Relaxed surfaces of NiTe (R-3m)

Miller indices refer to the conventional cell with roughly a = 3.9 Å, c = 20.1 Å. A slab's termination, or an adsorbate's site, needn't be the most stable one. Unless it was free, the lattice is the bulk crystal's, which may come from another functional.

A (0001) slab (4 Ni and 4 Te atoms), relaxed in RPBE:
8
Lattice="3.8209 0 0 -1.9105 3.309 0 0 0 24.6305" pbc="T T F"
Te 0 0 6.832
Ni 1.91 1.103 8.028
Ni 0 0 9.422
Te 1.91 1.103 10.631
Te 0 2.206 14
Ni 0 0 15.209
Ni 0 2.206 16.603
Te 0 0 17.798

A (0001) slab with OH added as an adsorbate (1 H, 12 Ni, 1 O and 12 Te atoms), relaxed in RPBE with the first 15 atoms held:
26
Lattice="0 6.6181 0 -5.7314 3.309 0 0 0 24.6305" pbc="T T F"
Te 0 0 5.582
Te -1.91 3.309 5.582
Te -3.821 6.618 5.582
Ni -1.91 1.103 6.778
Ni -3.821 4.412 6.778
Ni 0 4.412 6.778
Ni 0 0 8.172
Ni -1.91 3.309 8.172
Ni -3.821 6.618 8.172
Te -1.91 1.103 9.381
Te -3.821 4.412 9.381
Te 0 4.412 9.381
Te -3.821 2.206 12.75
Te 0 2.206 12.75
Te -1.91 5.515 12.75
Ni -5.729 3.31 13.844
Ni -1.911 3.308 13.969
Ni -3.822 6.618 13.969
Ni -0.001 2.217 15.356
Ni -1.917 5.511 15.352
Ni -3.812 8.818 15.356
Te -0.009 6.613 16.428
Te -1.909 3.312 16.566
Te -3.817 6.618 16.566
O -0.196 6.505 18.499
H -5.152 3.644 18.886

A (0001) slab with OH added as an adsorbate (1 H, 12 Ni, 1 O and 12 Te atoms), relaxed in RPBE with the first 15 atoms held:
26
Lattice="0 6.6181 0 -5.7314 3.309 0 0 0 24.6305" pbc="T T F"
Te 0 0 5.582
Te -1.91 3.309 5.582
Te -3.821 6.618 5.582
Ni -1.91 1.103 6.778
Ni -3.821 4.412 6.778
Ni 0 4.412 6.778
Ni 0 0 8.172
Ni -1.91 3.309 8.172
Ni -3.821 6.618 8.172
Te -1.91 1.103 9.381
Te -3.821 4.412 9.381
Te 0 4.412 9.381
Te -3.821 2.206 12.75
Te 0 2.206 12.75
Te -1.91 5.515 12.75
Ni -5.723 3.332 13.946
Ni -1.926 3.29 13.946
Ni -3.816 6.615 13.944
Ni -1.907 5.513 15.301
Ni -5.728 5.563 15.349
Ni -3.86 8.797 15.349
Te -1.88 3.347 16.548
Te -0.017 6.572 16.548
Te -3.788 6.599 16.553
O -0.511 4.707 18.19
H -1.154 5.079 18.823
